Relaxed surfaces of Y10N12Hf (I4mm)

Miller indices refer to the conventional cell with roughly a = 3.4 Å, c = 115.0 Å. A slab's termination, or an adsorbate's site, needn't be the most stable one. Unless it was free, the lattice is the bulk crystal's, which may come from another functional.

A (001) slab (2 Hf, 24 N and 20 Y atoms), relaxed in r2SCAN with the first 38 atoms held:
46
Lattice="3.423 0 0 0 3.423 0 0 0 70.2609" pbc="T T F"
Y 1.711 1.711 13.741
N 0 0 13.861
Y 0 0 16.2
N 1.711 1.711 16.352
Y 1.711 1.711 18.715
N 0 0 18.914
Hf 0 0 21.092
N 1.711 1.711 21.092
N 0 0 23.281
Y 1.711 1.711 23.464
N 1.711 1.711 25.846
Y 0 0 25.948
N 0 0 28.315
Y 1.711 1.711 28.39
Y 0 0 30.841
N 1.711 1.711 30.793
N 0 0 33.263
Y 1.711 1.711 33.292
Y 0 0 35.745
N 1.711 1.711 35.731
N 0 0 38.197
Y 1.711 1.711 38.199
Y 0 0 40.654
N 1.711 1.711 40.663
N 0 0 43.13
Y 1.711 1.711 43.109
Y 0 0 45.565
N 1.711 1.711 45.597
Y 1.711 1.711 48.02
N 0 0 48.066
Y 0 0 50.474
N 1.711 1.711 50.536
Y 1.711 1.711 52.93
N 0 0 53.014
Y 0 0 55.381
N 1.711 1.711 55.482
Y 1.711 1.711 57.866
N 0 0 58.026
N 0 0 7.624
N 0 0 8.727
Y 0 0 11.314
N 1.711 1.711 11.438
Hf 0 0 60.21
N 1.711 1.711 60.263
N 0 0 62.393
Y 1.711 1.711 62.529

A (110) slab (10 Hf, 120 N and 100 Y atoms), relaxed in r2SCAN:
230
Lattice="4.8408 0 0 -2.4204 57.4487 0 0 0 24.9817" pbc="T T F"
Y 2.42 17.186 7.65
Y 0 19.629 7.644
Y 2.42 22.065 7.644
Y 0 24.504 7.643
Y 2.42 26.943 7.643
Y 0 29.383 7.643
Y 2.42 31.823 7.644
Y 0 34.262 7.644
Y 2.42 36.701 7.644
Y 0 39.138 7.643
Y 2.42 41.586 7.648
Y 2.42 2.59 7.71
N 0 2.693 7.732
Y 0 5.023 7.691
N 2.42 5.216 7.73
Y 2.42 7.577 7.727
N 0 12.046 7.744
Y 2.42 12.246 7.715
N 2.42 14.636 7.695
Y 0 14.76 7.664
N 0 17.093 7.673
N 2.42 19.569 7.676
N 0 22.026 7.68
N 2.42 24.482 7.682
N 0 26.934 7.683
N 2.42 29.385 7.683
N 0 31.838 7.683
N 2.42 34.291 7.681
N 0 36.748 7.679
N 2.42 39.207 7.676
N 0 41.684 7.676
Y 0 44.025 7.667
N 2.42 44.146 7.706
Y 2.42 46.54 7.735
Y 0 0.198 7.813
N 2.42 0.373 7.828
N 0 7.795 7.76
N 0 46.708 7.772
N 2.42 53.832 7.833
N 2.42 54.954 7.83
N 0 50.918 7.89
Y 2.42 51.152 7.876
Hf 0 9.916 8.039
N 2.42 9.917 8
N 2.42 48.886 8.025
Hf 0 48.866 8.097
N 0 5.134 10.035
N 0 14.707 10.016
Y 0 17.187 10.043
N 2.42 17.152 10.007
N 0 19.601 10.007
Y 2.42 19.618 10.039
N 2.42 22.048 10.01
Y 0 22.059 10.038
N 0 24.493 10.012
Y 2.42 24.5 10.037
Y 0 26.942 10.037
N 2.42 26.939 10.013
N 0 29.384 10.013
Y 2.42 29.384 10.037
Y 0 31.826 10.037
N 2.42 31.83 10.012
N 0 34.276 10.011
Y 2.42 34.268 10.038
Y 0 36.708 10.038
N 2.42 36.721 10.009
Y 2.42 39.146 10.037
N 0 39.169 10.006
Y 0 41.575 10.039
N 2.42 41.62 10.009
Y 2.42 44.002 10.05
N 0 44.068 10.025
Y 2.42 0.042 10.096
N 0 0.262 10.059
Y 0 2.574 10.105
N 2.42 2.686 10.068
Y 2.42 5.028 10.068
Y 0 7.479 10.124
N 2.42 7.68 10.09
N 0 9.917 10.143
N 2.42 12.174 10.08
Y 0 12.348 10.122
Y 2.42 14.757 10.05
Y 0 46.419 10.135
N 2.42 46.603 10.095
N 2.42 51.034 10.13
Hf 2.42 9.922 10.181
N 0 48.876 10.189
Hf 2.42 48.873 10.238
Y 0 51.395 10.169
N 0 53.843 10.208
N 0 54.976 10.204
Y 0 0.002 12.491
N 2.42 0.27 12.491
Y 2.42 2.544 12.491
N 0 2.684 12.491
Y 0 5.006 12.491
N 2.42 5.16 12.491
Y 2.42 7.514 12.491
N 0 7.704 12.491
Hf 0 9.925 12.491
N 2.42 9.919 12.491
N 0 12.157 12.491
Y 2.42 12.322 12.491
N 2.42 14.717 12.491
Y 0 14.782 12.491
N 0 17.153 12.491
Y 2.42 17.187 12.491
Y 0 19.621 12.491
N 2.42 19.604 12.491
N 0 22.046 12.491
Y 2.42 22.058 12.491
Y 0 24.5 12.491
N 2.42 24.492 12.491
N 0 26.938 12.491
Y 2.42 26.942 12.491
Y 0 29.384 12.491
N 2.42 29.384 12.491
N 0 31.83 12.491
Y 2.42 31.826 12.491
Y 0 34.268 12.491
N 2.42 34.275 12.491
N 0 36.722 12.491
Y 2.42 36.708 12.491
Y 0 39.142 12.491
N 2.42 39.166 12.491
N 0 41.618 12.491
Y 2.42 41.571 12.491
Y 0 43.97 12.491
N 2.42 44.063 12.491
Y 2.42 46.437 12.491
N 0 46.609 12.491
Hf 0 48.89 12.491
N 2.42 48.887 12.491
N 0 51.011 12.491
Y 2.42 51.358 12.491
N 2.42 53.817 12.491
N 2.42 54.953 12.491
Hf 2.42 48.873 14.744
N 0 9.917 14.839
Hf 2.42 9.922 14.801
Y 0 46.419 14.846
N 0 48.876 14.793
Y 0 51.395 14.813
N 0 53.843 14.773
N 0 54.976 14.777
Y 2.42 0.042 14.885
N 0 0.262 14.923
Y 0 2.574 14.877
N 2.42 2.686 14.913
Y 2.42 5.028 14.913
N 0 5.134 14.946
Y 0 7.479 14.858
N 2.42 7.68 14.892
N 2.42 12.174 14.902
Y 0 12.348 14.859
Y 2.42 14.757 14.931
Y 0 17.187 14.939
Y 2.42 19.618 14.943
Y 0 22.059 14.944
Y 2.42 24.5 14.945
Y 0 26.942 14.945
Y 2.42 29.384 14.945
Y 0 31.826 14.944
Y 2.42 34.268 14.944
Y 0 36.708 14.944
Y 2.42 39.146 14.944
Y 0 41.575 14.942
Y 2.42 44.002 14.932
N 2.42 46.603 14.887
N 2.42 51.034 14.851
N 0 14.707 14.966
N 2.42 17.152 14.975
N 0 19.601 14.975
N 2.42 22.048 14.972
N 0 24.493 14.97
N 2.42 26.939 14.969
N 0 29.384 14.969
N 2.42 31.83 14.969
N 0 34.276 14.971
N 2.42 36.721 14.973
N 0 39.169 14.975
N 2.42 41.62 14.972
N 0 44.068 14.956
Hf 0 9.916 16.942
Hf 0 48.866 16.884
N 2.42 9.917 16.982
N 2.42 48.886 16.957
N 0 50.918 17.092
Y 2.42 51.152 17.105
N 2.42 53.832 17.148
Y 0 0.198 17.169
N 2.42 0.373 17.153
N 0 2.693 17.249
N 0 7.795 17.222
N 0 12.046 17.238
Y 2.42 46.54 17.246
N 0 46.708 17.21
N 2.42 54.954 17.152
Y 2.42 2.59 17.271
Y 0 5.023 17.29
N 2.42 5.216 17.252
Y 2.42 7.577 17.255
Y 2.42 12.246 17.266
N 2.42 14.636 17.287
Y 0 14.76 17.318
N 0 17.093 17.308
Y 2.42 17.186 17.332
Y 0 19.629 17.337
N 2.42 19.569 17.306
N 0 22.026 17.302
Y 2.42 22.065 17.338
Y 0 24.504 17.338
N 2.42 24.482 17.3
N 0 26.934 17.299
Y 2.42 26.943 17.338
Y 0 29.383 17.338
N 2.42 29.385 17.299
N 0 31.838 17.299
Y 2.42 31.823 17.338
Y 0 34.262 17.338
N 2.42 34.291 17.3
N 0 36.748 17.303
Y 2.42 36.701 17.338
Y 0 39.138 17.339
N 2.42 39.207 17.306
Y 2.42 41.586 17.334
N 0 41.684 17.306
Y 0 44.025 17.315
N 2.42 44.146 17.275

A (001) slab (2 Hf, 24 N and 20 Y atoms), relaxed in r2SCAN with the first 38 atoms held:
46
Lattice="3.423 0 0 0 3.423 0 0 0 70.2522" pbc="T T F"
Y 0 0 12.578
N 1.711 1.711 12.73
Y 1.711 1.711 15.093
N 0 0 15.292
Hf 0 0 17.47
N 1.711 1.711 17.47
N 0 0 19.66
Y 1.711 1.711 19.842
N 1.711 1.711 22.224
Y 0 0 22.326
N 0 0 24.693
Y 1.711 1.711 24.769
Y 0 0 27.219
N 1.711 1.711 27.171
N 0 0 29.641
Y 1.711 1.711 29.67
Y 0 0 32.123
N 1.711 1.711 32.109
N 0 0 34.576
Y 1.711 1.711 34.577
Y 0 0 37.032
N 1.711 1.711 37.042
N 0 0 39.508
Y 1.711 1.711 39.488
Y 0 0 41.943
N 1.711 1.711 41.975
N 0 0 44.444
Y 1.711 1.711 44.398
Y 0 0 46.853
N 1.711 1.711 46.915
Y 1.711 1.711 49.308
N 0 0 49.392
Y 0 0 51.759
N 1.711 1.711 51.86
Y 1.711 1.711 54.245
N 0 0 54.404
Hf 0 0 56.623
N 1.711 1.711 56.629
Y 0 0 7.786
N 1.711 1.711 7.828
N 0 0 10.184
Y 1.711 1.711 10.171
N 0 0 58.753
Y 1.711 1.711 58.964
N 1.711 1.711 61.531
N 1.711 1.711 62.639

A (114) slab (10 Hf, 120 N and 100 Y atoms), relaxed in r2SCAN with the first 106 atoms held:
230
Lattice="4.8408 0 0 2.4204 57.6523 0 0 0 29.2582" pbc="T T F"
N 2.42 21.721 11.908
Y 4.841 21.75 11.911
N 4.841 50.914 11.939
Y 2.42 51.169 11.961
Y 2.42 24.194 12.117
N 4.841 24.181 12.116
N 2.42 53.648 12.17
N 2.42 26.638 12.323
Y 4.841 26.64 12.323
N 2.42 54.769 12.264
Y 2.42 29.086 12.529
N 4.841 29.096 12.53
Y 2.42 57.257 12.474
N 4.841 57.443 12.489
Y 2.42 2.065 12.681
N 4.841 2.184 12.691
Y 4.841 31.533 12.735
N 2.42 31.553 12.737
Y 4.841 4.516 12.888
N 2.42 4.667 12.9
Y 2.42 33.98 12.941
N 4.841 34.011 12.944
Y 2.42 7.021 13.099
N 4.841 7.219 13.115
Y 4.841 36.426 13.147
N 2.42 36.472 13.151
N 2.42 9.39 13.298
Hf 4.841 9.39 13.298
Y 2.42 38.872 13.354
N 4.841 38.934 13.359
N 4.841 11.572 13.482
Y 2.42 11.753 13.497
Y 4.841 41.319 13.56
N 2.42 41.403 13.567
N 2.42 14.127 13.697
Y 4.841 14.228 13.706
Y 2.42 43.761 13.766
N 4.841 43.862 13.774
N 4.841 16.588 13.905
Y 2.42 16.663 13.911
Y 4.841 46.238 13.974
N 2.42 46.397 13.988
N 2.42 19.057 14.113
Y 4.841 19.105 14.117
Hf 2.42 48.608 14.174
N 4.841 48.614 14.174
Y 2.42 21.547 14.323
N 4.841 21.518 14.32
N 2.42 50.711 14.351
Y 4.841 50.966 14.373
N 2.42 23.977 14.527
Y 4.841 23.991 14.529
N 4.841 53.445 14.582
Y 2.42 26.437 14.735
N 4.841 26.435 14.735
N 4.841 54.566 14.676
N 2.42 28.892 14.942
Y 4.841 28.883 14.941
Y 4.841 57.054 14.886
N 2.42 57.24 14.901
Y 4.841 1.862 15.093
N 2.42 1.981 15.103
Y 2.42 31.33 15.147
N 4.841 31.35 15.149
Y 2.42 4.312 15.299
N 4.841 4.464 15.312
N 2.42 33.808 15.356
Y 4.841 33.776 15.353
Y 4.841 6.818 15.511
N 2.42 7.016 15.527
Y 2.42 36.223 15.559
N 4.841 36.268 15.563
Hf 2.42 9.187 15.71
N 4.841 9.187 15.71
N 2.42 38.731 15.771
Y 4.841 38.669 15.765
N 2.42 11.369 15.894
Y 4.841 11.55 15.909
Y 2.42 41.116 15.972
N 4.841 41.199 15.979
N 4.841 13.924 16.109
Y 2.42 14.025 16.118
Y 4.841 43.558 16.177
N 2.42 43.659 16.186
N 2.42 16.384 16.317
Y 4.841 16.459 16.323
Y 2.42 46.035 16.386
N 4.841 46.193 16.399
Y 2.42 18.901 16.529
N 4.841 18.854 16.525
N 2.42 48.41 16.586
Hf 4.841 48.404 16.586
N 2.42 21.315 16.732
Y 4.841 21.344 16.735
N 4.841 50.508 16.763
Y 2.42 50.762 16.784
Y 2.42 23.788 16.941
N 4.841 23.774 16.939
N 2.42 53.241 16.993
N 2.42 26.232 17.146
Y 4.841 26.234 17.147
N 2.42 54.363 17.088
Y 2.42 56.85 17.297
N 4.841 57.037 17.313
Y 2.42 28.68 17.353
N 4.841 28.689 17.354
Y 4.841 0.327 7.761
N 2.42 0.38 7.802
Y 2.42 2.621 7.908
N 4.841 2.655 7.928
Y 4.841 5.012 8.113
N 2.42 5.132 8.154
Y 2.42 7.495 8.354
N 4.841 7.674 8.402
Y 2.42 12.13 8.74
N 2.42 9.785 8.82
N 4.841 11.923 8.753
Hf 4.841 9.782 8.865
N 2.42 14.518 8.922
Y 4.841 14.648 8.903
N 4.841 16.979 9.113
Y 2.42 17.074 9.099
N 2.42 19.466 9.331
Y 4.841 19.521 9.309
Y 2.42 21.955 9.531
N 4.841 21.928 9.558
Y 4.841 24.396 9.739
N 2.42 24.381 9.773
Y 2.42 26.842 9.945
N 4.841 0.061 9.994
N 4.841 26.839 9.981
N 4.841 53.833 9.977
Y 4.841 57.557 10.046
N 4.841 54.937 10.051
N 2.42 29.297 10.188
Y 4.841 29.289 10.152
N 2.42 2.419 10.269
Y 4.841 2.358 10.313
N 4.841 4.856 10.441
Y 2.42 31.737 10.358
N 4.841 31.757 10.396
Y 2.42 4.785 10.488
N 2.42 34.217 10.602
Y 4.841 34.184 10.566
Y 4.841 7.193 10.746
N 2.42 7.366 10.717
Y 2.42 36.632 10.773
N 4.841 36.68 10.809
Hf 2.42 9.6 10.994
N 4.841 9.599 10.965
N 2.42 39.144 11.014
Y 4.841 39.078 10.98
N 2.42 11.853 11.088
Y 4.841 12.016 11.144
N 4.841 14.383 11.234
Y 2.42 41.53 11.188
N 4.841 41.622 11.219
Y 2.42 14.428 11.278
N 2.42 16.831 11.435
Y 4.841 43.961 11.399
N 2.42 44.078 11.43
Y 4.841 16.864 11.479
N 4.841 19.284 11.646
Y 2.42 46.469 11.596
N 4.841 46.655 11.638
Y 2.42 19.3 11.687
N 2.42 48.809 12.004
Hf 4.841 48.81 12.046
Y 2.42 1.641 17.488
N 4.841 1.799 17.47
N 2.42 31.131 17.613
Y 4.841 31.131 17.58
Y 4.841 4.103 17.666
N 2.42 4.308 17.651
Hf 4.841 9.011 17.82
Y 2.42 33.577 17.796
N 4.841 33.582 17.826
Y 2.42 6.641 17.891
N 4.841 6.877 17.884
N 2.42 9.013 17.863
N 2.42 36.033 18.035
Y 4.841 36.022 18.002
N 4.841 11.129 18.246
Y 2.42 38.467 18.206
N 4.841 38.486 18.243
Y 2.42 11.329 18.286
N 2.42 40.943 18.447
Y 4.841 40.904 18.403
N 2.42 13.712 18.455
Y 4.841 13.831 18.483
Y 2.42 43.333 18.598
N 4.841 43.391 18.643
N 4.841 16.163 18.666
Y 2.42 16.255 18.696
Y 4.841 45.742 18.721
N 2.42 45.917 18.79
Hf 2.42 48.165 18.831
N 2.42 18.638 18.87
Y 4.841 18.703 18.904
N 4.841 48.187 18.872
Y 2.42 21.146 19.111
N 4.841 21.098 19.075
Y 4.841 50.631 19.101
N 4.841 53.136 19.098
N 2.42 50.316 19.17
N 4.841 54.248 19.198
N 2.42 23.557 19.281
Y 4.841 23.591 19.318
Y 2.42 26.038 19.525
N 4.841 26.014 19.487
N 2.42 28.465 19.699
Y 4.841 28.48 19.735
N 4.841 30.923 19.924
Y 2.42 30.92 19.958
N 2.42 33.391 20.141
Y 4.841 33.367 20.174
Y 2.42 35.811 20.382
N 4.841 35.856 20.352
N 2.42 38.322 20.561
Y 4.841 38.252 20.586
Y 2.42 40.696 20.786
N 4.841 40.798 20.77
Y 4.841 43.124 20.976
N 2.42 43.259 20.956
Hf 4.841 47.963 20.965
Y 2.42 45.62 21.129
N 4.841 45.815 21.11
N 2.42 47.987 21.061
N 4.841 50.005 21.368
Y 2.42 50.141 21.401

A (114) slab (10 Hf, 120 N and 100 Y atoms), relaxed in r2SCAN with the first 112 atoms held:
230
Lattice="4.8408 0 0 2.4204 57.6523 0 0 0 29.5616" pbc="T T F"
N 2.42 21.721 11.908
Y 4.841 21.75 11.911
N 4.841 50.914 11.939
Y 2.42 51.169 11.961
Y 2.42 24.194 12.117
N 4.841 24.181 12.116
N 2.42 53.648 12.17
N 2.42 26.638 12.323
Y 4.841 26.64 12.323
N 2.42 54.769 12.264
Y 2.42 29.086 12.529
N 4.841 29.096 12.53
Y 2.42 57.257 12.474
N 4.841 57.443 12.489
Y 2.42 2.065 12.681
N 4.841 2.184 12.691
Y 4.841 31.533 12.735
N 2.42 31.553 12.737
Y 4.841 4.516 12.888
N 2.42 4.667 12.9
Y 2.42 33.98 12.941
N 4.841 34.011 12.944
Y 2.42 7.021 13.099
N 4.841 7.219 13.115
Y 4.841 36.426 13.147
N 2.42 36.472 13.151
N 2.42 9.39 13.298
Hf 4.841 9.39 13.298
Y 2.42 38.872 13.354
N 4.841 38.934 13.359
N 4.841 11.572 13.482
Y 2.42 11.753 13.497
Y 4.841 41.319 13.56
N 2.42 41.403 13.567
N 2.42 14.127 13.697
Y 4.841 14.228 13.706
Y 2.42 43.761 13.766
N 4.841 43.862 13.774
N 4.841 16.588 13.905
Y 2.42 16.663 13.911
Y 4.841 46.238 13.974
N 2.42 46.397 13.988
N 2.42 19.057 14.113
Y 4.841 19.105 14.117
Hf 2.42 48.608 14.174
N 4.841 48.614 14.174
Y 2.42 21.547 14.323
N 4.841 21.518 14.32
N 2.42 50.711 14.351
Y 4.841 50.966 14.373
N 2.42 23.977 14.527
Y 4.841 23.991 14.529
N 4.841 53.445 14.582
Y 2.42 26.437 14.735
N 4.841 26.435 14.735
N 4.841 54.566 14.676
N 2.42 28.892 14.942
Y 4.841 28.883 14.941
Y 4.841 57.054 14.886
N 2.42 57.24 14.901
Y 4.841 1.862 15.093
N 2.42 1.981 15.103
Y 2.42 31.33 15.147
N 4.841 31.35 15.149
Y 2.42 4.312 15.299
N 4.841 4.464 15.312
N 2.42 33.808 15.356
Y 4.841 33.776 15.353
Y 4.841 6.818 15.511
N 2.42 7.016 15.527
Y 2.42 36.223 15.559
N 4.841 36.268 15.563
Hf 2.42 9.187 15.71
N 4.841 9.187 15.71
N 2.42 38.731 15.771
Y 4.841 38.669 15.765
N 2.42 11.369 15.894
Y 4.841 11.55 15.909
Y 2.42 41.116 15.972
N 4.841 41.199 15.979
N 4.841 13.924 16.109
Y 2.42 14.025 16.118
Y 4.841 43.558 16.177
N 2.42 43.659 16.186
N 2.42 16.384 16.317
Y 4.841 16.459 16.323
Y 2.42 46.035 16.386
N 4.841 46.193 16.399
Y 2.42 18.901 16.529
N 4.841 18.854 16.525
N 2.42 48.41 16.586
Hf 4.841 48.404 16.586
N 2.42 21.315 16.732
Y 4.841 21.344 16.735
N 4.841 50.508 16.763
Y 2.42 50.762 16.784
Y 2.42 23.788 16.941
N 4.841 23.774 16.939
N 2.42 53.241 16.993
N 2.42 26.232 17.146
Y 4.841 26.234 17.147
N 2.42 54.363 17.088
Y 2.42 56.85 17.297
N 4.841 57.037 17.313
Y 2.42 28.68 17.353
N 4.841 28.689 17.354
Y 2.42 1.658 17.505
N 4.841 1.778 17.515
N 2.42 31.147 17.561
Y 4.841 31.126 17.559
Y 4.841 4.109 17.711
N 2.42 4.261 17.724
Y 4.841 0.34 7.752
N 2.42 0.388 7.794
Y 2.42 2.638 7.889
N 4.841 2.657 7.92
Y 4.841 5.025 8.114
N 2.42 5.125 8.151
Y 2.42 7.496 8.354
N 4.841 7.666 8.399
Y 2.42 12.128 8.741
N 2.42 9.782 8.819
N 4.841 11.92 8.752
Hf 4.841 9.779 8.864
N 2.42 14.518 8.921
Y 4.841 14.646 8.902
N 4.841 16.978 9.112
Y 2.42 17.073 9.099
N 2.42 19.465 9.331
Y 4.841 19.521 9.309
Y 2.42 21.955 9.531
N 4.841 21.927 9.558
Y 4.841 24.396 9.739
N 2.42 24.381 9.773
Y 2.42 26.842 9.946
N 4.841 0.055 9.991
N 4.841 26.839 9.981
Y 4.841 57.634 10.042
N 2.42 29.297 10.188
Y 4.841 29.289 10.152
N 2.42 2.392 10.257
Y 4.841 2.377 10.308
N 4.841 4.845 10.439
Y 2.42 31.736 10.359
N 4.841 31.757 10.395
Y 2.42 4.799 10.488
N 2.42 34.218 10.602
Y 4.841 34.183 10.565
Y 4.841 7.197 10.749
N 2.42 7.354 10.714
Y 2.42 36.631 10.773
N 4.841 36.682 10.809
Hf 2.42 9.598 10.994
N 4.841 9.597 10.964
N 2.42 39.146 11.014
Y 4.841 39.077 10.98
N 2.42 11.854 11.087
Y 4.841 12.012 11.144
N 4.841 14.383 11.233
Y 2.42 41.529 11.188
N 4.841 41.624 11.219
Y 2.42 14.425 11.277
N 2.42 16.83 11.435
Y 4.841 43.96 11.398
N 2.42 44.08 11.431
Y 4.841 16.863 11.478
N 4.841 19.283 11.645
Y 2.42 46.469 11.596
N 4.841 46.658 11.638
Y 2.42 19.3 11.687
N 2.42 48.811 12
Hf 4.841 48.807 12.048
Hf 4.841 9.008 17.821
Y 2.42 33.579 17.785
N 4.841 33.585 17.82
Y 2.42 6.633 17.896
N 4.841 6.868 17.887
N 2.42 9.006 17.864
N 2.42 36.036 18.033
Y 4.841 36.023 18
N 4.841 11.125 18.246
Y 2.42 38.467 18.206
N 4.841 38.489 18.243
Y 2.42 11.326 18.285
N 2.42 40.944 18.446
Y 4.841 40.903 18.405
N 2.42 13.711 18.456
Y 4.841 13.831 18.484
Y 2.42 43.334 18.6
N 4.841 43.392 18.641
N 4.841 16.163 18.666
Y 2.42 16.255 18.696
Y 4.841 45.742 18.726
N 2.42 45.911 18.784
Hf 2.42 48.173 18.843
N 2.42 18.639 18.87
Y 4.841 18.702 18.904
N 4.841 48.187 18.874
Y 2.42 21.145 19.111
N 4.841 21.099 19.075
N 2.42 50.308 19.139
Y 4.841 50.644 19.106
N 4.841 53.128 19.187
N 2.42 23.56 19.281
Y 4.841 23.592 19.319
N 4.841 54.236 19.326
Y 2.42 26.038 19.525
N 4.841 26.017 19.487
N 2.42 28.474 19.694
Y 4.841 28.485 19.732
Y 2.42 30.927 19.94
N 4.841 30.925 19.907
N 2.42 33.385 20.132
Y 4.841 33.365 20.163
N 4.841 35.855 20.35
Y 2.42 35.811 20.379
N 2.42 38.32 20.56
Y 4.841 38.253 20.586
Y 2.42 40.7 20.788
N 4.841 40.798 20.769
Y 4.841 43.131 20.979
N 2.42 43.255 20.952
N 2.42 47.988 21.045
Hf 4.841 47.978 20.968
Y 2.42 45.633 21.13
N 4.841 45.809 21.106
N 4.841 50.009 21.349
Y 2.42 50.206 21.386
N 2.42 52.854 21.391
N 2.42 53.961 21.356

A (112) slab (10 Hf, 120 N and 100 Y atoms), relaxed in r2SCAN with the first 84 atoms held:
230
Lattice="4.8408 0 0 0 57.4996 0 0 0 27.2866" pbc="T T F"
N 0 29.071 11.458
Y 2.42 29.062 11.458
Y 0 31.515 11.561
N 2.42 31.535 11.562
N 0 34 11.666
Y 2.42 33.968 11.664
Y 0 36.421 11.768
N 2.42 36.467 11.77
N 0 38.935 11.874
Y 2.42 38.873 11.871
Y 0 41.327 11.974
N 2.42 41.411 11.978
Y 2.42 43.775 12.077
N 0 43.877 12.082
Y 0 46.259 12.182
N 2.42 46.418 12.189
N 0 48.641 12.282
Hf 2.42 48.635 12.282
N 2.42 50.744 12.371
Y 0 50.999 12.382
N 0 53.485 12.487
N 0 54.609 12.534
Y 0 57.103 12.639
N 2.42 57.29 12.647
Y 2.42 2.07 12.743
N 0 2.19 12.748
Y 0 4.528 12.846
N 2.42 4.679 12.853
Y 2.42 7.04 12.952
N 0 7.239 12.961
Hf 0 9.415 13.052
N 2.42 9.415 13.052
N 0 11.603 13.145
Y 2.42 11.785 13.152
N 2.42 14.164 13.252
Y 0 14.266 13.257
N 0 16.632 13.356
Y 2.42 16.707 13.36
N 2.42 19.107 13.461
Y 0 19.155 13.463
N 0 21.575 13.565
Y 2.42 21.604 13.566
N 2.42 24.041 13.669
Y 0 24.055 13.669
N 0 26.505 13.772
Y 2.42 26.507 13.772
Y 0 28.96 13.876
N 2.42 28.969 13.876
N 0 31.433 13.98
Y 2.42 31.413 13.979
Y 0 33.866 14.083
N 2.42 33.898 14.084
Y 2.42 36.319 14.186
N 0 36.365 14.188
Y 0 38.771 14.289
N 2.42 38.833 14.292
Y 2.42 41.225 14.393
N 0 41.309 14.396
Y 0 43.673 14.496
N 2.42 43.775 14.5
Y 2.42 46.157 14.6
N 0 46.316 14.607
Hf 0 48.533 14.7
N 2.42 48.539 14.701
N 0 50.642 14.789
Y 2.42 50.897 14.8
N 2.42 53.383 14.905
N 2.42 54.507 14.952
Y 2.42 57.001 15.057
N 0 57.188 15.065
Y 0 1.968 15.161
N 2.42 2.088 15.166
Y 2.42 4.426 15.265
N 0 4.578 15.271
Y 0 6.938 15.371
N 2.42 7.137 15.379
N 0 9.313 15.471
Hf 2.42 9.313 15.471
N 2.42 11.501 15.563
Y 0 11.683 15.57
N 0 14.063 15.671
Y 2.42 14.164 15.675
N 2.42 16.53 15.775
Y 0 16.605 15.778
N 0 53.773 7.84
Y 0 0.023 7.939
N 0 54.878 7.856
N 2.42 0.149 7.968
Y 2.42 2.372 7.962
N 0 2.454 7.986
Y 0 4.784 8.05
N 2.42 4.95 8.095
Y 2.42 7.305 8.19
N 0 7.508 8.235
N 0 11.758 8.407
Y 2.42 11.961 8.383
Y 0 14.482 8.44
N 2.42 14.353 8.466
Y 2.42 16.914 8.532
Hf 0 9.619 8.606
N 2.42 9.623 8.563
N 0 16.819 8.55
Y 0 19.367 8.631
N 2.42 19.307 8.658
Y 2.42 21.814 8.735
N 0 21.777 8.766
Y 0 24.266 8.84
N 2.42 24.249 8.874
N 0 26.722 8.988
Y 2.42 26.72 8.951
Y 0 29.17 9.069
N 2.42 29.186 9.107
N 0 31.644 9.215
Y 2.42 31.62 9.177
Y 0 34.074 9.282
N 2.42 34.108 9.318
Y 2.42 36.528 9.386
N 0 36.575 9.421
Y 0 38.98 9.491
N 2.42 39.042 9.524
Y 2.42 41.435 9.596
N 0 41.52 9.624
Y 0 43.872 9.705
N 2.42 43.976 9.733
Y 2.42 46.356 9.797
N 0 46.515 9.829
N 2.42 48.706 10.122
N 0 50.731 10.083
Y 2.42 51.015 10.081
Hf 0 48.688 10.169
N 2.42 53.54 10.163
N 2.42 54.668 10.23
Y 2.42 57.213 10.226
N 0 57.421 10.186
N 2.42 2.326 10.327
Y 0 2.232 10.357
Y 2.42 4.671 10.432
N 0 4.765 10.396
Y 0 7.101 10.588
N 2.42 7.293 10.561
N 0 9.524 10.713
Hf 2.42 9.526 10.739
N 2.42 11.779 10.742
Y 0 11.951 10.79
N 0 14.317 10.78
Y 2.42 14.367 10.824
Y 0 16.807 10.919
N 2.42 16.774 10.878
N 0 19.236 10.986
Y 2.42 19.251 11.017
Y 0 21.703 11.12
N 2.42 21.695 11.092
N 0 24.154 11.199
Y 2.42 24.156 11.224
Y 0 26.608 11.336
N 2.42 26.612 11.308
N 0 19.016 15.93
Y 2.42 19.047 15.896
Y 0 21.498 16.01
N 2.42 21.478 16.036
N 0 23.939 16.141
Y 2.42 23.951 16.116
Y 0 26.406 16.222
N 2.42 26.399 16.246
Y 2.42 28.86 16.328
N 0 28.858 16.356
Y 0 31.314 16.432
N 2.42 31.317 16.46
Y 2.42 33.769 16.534
N 0 33.776 16.564
Y 0 36.222 16.636
N 2.42 36.236 16.668
Y 2.42 38.673 16.736
N 0 38.697 16.773
Y 0 41.116 16.832
N 2.42 41.161 16.874
Y 2.42 43.552 16.924
Y 0 45.967 16.947
N 0 43.616 16.966
N 2.42 46.152 17.005
N 0 48.416 16.99
Hf 2.42 48.399 16.953
Y 0 50.907 17.119
N 0 53.364 17.137
N 2.42 50.567 17.186
N 0 54.499 17.178
Y 0 57.009 17.331
N 2.42 57.221 17.334
Y 2.42 1.921 17.546
N 0 2.037 17.514
Y 0 4.348 17.633
N 2.42 4.533 17.611
Hf 0 9.228 17.586
N 2.42 9.23 17.629
N 0 7.092 17.738
Y 2.42 6.871 17.756
N 0 11.356 17.923
Y 2.42 11.561 17.954
N 2.42 13.943 18.023
Y 0 14.069 18.047
N 0 16.396 18.134
Y 2.42 16.497 18.163
N 2.42 18.874 18.248
Y 0 18.951 18.284
N 0 21.35 18.36
Y 2.42 21.402 18.395
N 2.42 23.821 18.465
Y 0 23.854 18.502
N 0 26.289 18.57
Y 2.42 26.306 18.608
Y 0 28.759 18.714
N 2.42 28.756 18.677
N 0 31.225 18.782
Y 2.42 31.211 18.818
Y 0 33.662 18.921
N 2.42 33.693 18.886
Y 2.42 36.112 19.022
N 0 36.164 18.991
Y 0 38.559 19.124
N 2.42 38.635 19.096
Hf 0 48.293 19.087
Y 2.42 41.011 19.221
N 0 41.118 19.2
N 2.42 48.32 19.178
Y 0 43.449 19.309
N 2.42 43.588 19.281
N 0 46.148 19.329
Y 2.42 45.954 19.357
N 0 50.341 19.416
Y 2.42 50.492 19.43
